Relaxed surfaces of Al3Sn2Rh4 (I4/mmm)

Miller indices refer to the conventional cell with roughly a = 3.1 Å, c = 28.9 Å. A slab's termination, or an adsorbate's site, needn't be the most stable one. Unless it was free, the lattice is the bulk crystal's, which may come from another functional.

A (001) slab with H added as an adsorbate (Al12HRh16Sn8), relaxed in r2SCAN with the first 20 atoms held:
37
Lattice="6.0291 0 0 0 6.0291 0 0 0 26.8828" pbc="T T F"
Sn 0 0 5.836
Sn 3.015 0 5.836
Sn 0 3.015 5.836
Sn 3.015 3.015 5.836
Rh 1.507 1.507 7.786
Rh 4.522 1.507 7.786
Rh 1.507 4.522 7.786
Rh 4.522 4.522 7.786
Al 0 0 9.189
Al 3.015 0 9.189
Al 0 3.015 9.189
Al 3.015 3.015 9.189
Rh 1.507 1.507 10.722
Rh 4.522 1.507 10.722
Rh 1.507 4.522 10.722
Rh 4.522 4.522 10.722
Al 0 0 12.191
Al 3.015 0 12.191
Al 0 3.015 12.191
Al 3.015 3.015 12.191
Rh 1.505 1.51 13.666
Rh 4.525 1.51 13.666
Rh 1.505 4.519 13.666
Rh 4.525 4.519 13.666
Al 3.016 0 15.146
Al 0 0 15.199
Al 0 3.015 15.194
Al 3.016 3.015 15.198
Rh 1.513 1.504 16.606
Rh 4.519 1.503 16.607
Rh 1.513 4.525 16.606
Rh 4.519 4.526 16.607
Sn 3.014 0 18.262
Sn 0.007 3.015 18.549
Sn 0.002 0 18.58
Sn 3.024 3.015 18.579
H 2.986 0 19.983

A (001) slab with H added as an adsorbate (Al12HRh16Sn8), relaxed in r2SCAN with the first 20 atoms held:
37
Lattice="6.0291 0 0 0 6.0291 0 0 0 26.8828" pbc="T T F"
Sn 0 0 5.836
Sn 3.015 0 5.836
Sn 0 3.015 5.836
Sn 3.015 3.015 5.836
Rh 1.507 1.507 7.786
Rh 4.522 1.507 7.786
Rh 1.507 4.522 7.786
Rh 4.522 4.522 7.786
Al 0 0 9.189
Al 3.015 0 9.189
Al 0 3.015 9.189
Al 3.015 3.015 9.189
Rh 1.507 1.507 10.722
Rh 4.522 1.507 10.722
Rh 1.507 4.522 10.722
Rh 4.522 4.522 10.722
Al 0 0 12.191
Al 3.015 0 12.191
Al 0 3.015 12.191
Al 3.015 3.015 12.191
Rh 1.507 1.508 13.664
Rh 4.522 1.51 13.661
Rh 1.507 4.521 13.664
Rh 4.522 4.519 13.661
Al 3.015 0 15.18
Al 6.028 0 15.18
Al 0.012 3.015 15.195
Al 3.003 3.015 15.195
Rh 1.507 1.491 16.615
Rh 4.522 1.523 16.579
Rh 1.507 4.538 16.615
Rh 4.522 4.506 16.579
Sn 3.03 0 18.466
Sn 6.014 0 18.466
Sn 0.004 3.015 18.551
Sn 3.01 3.015 18.551
H 1.507 0 19.718
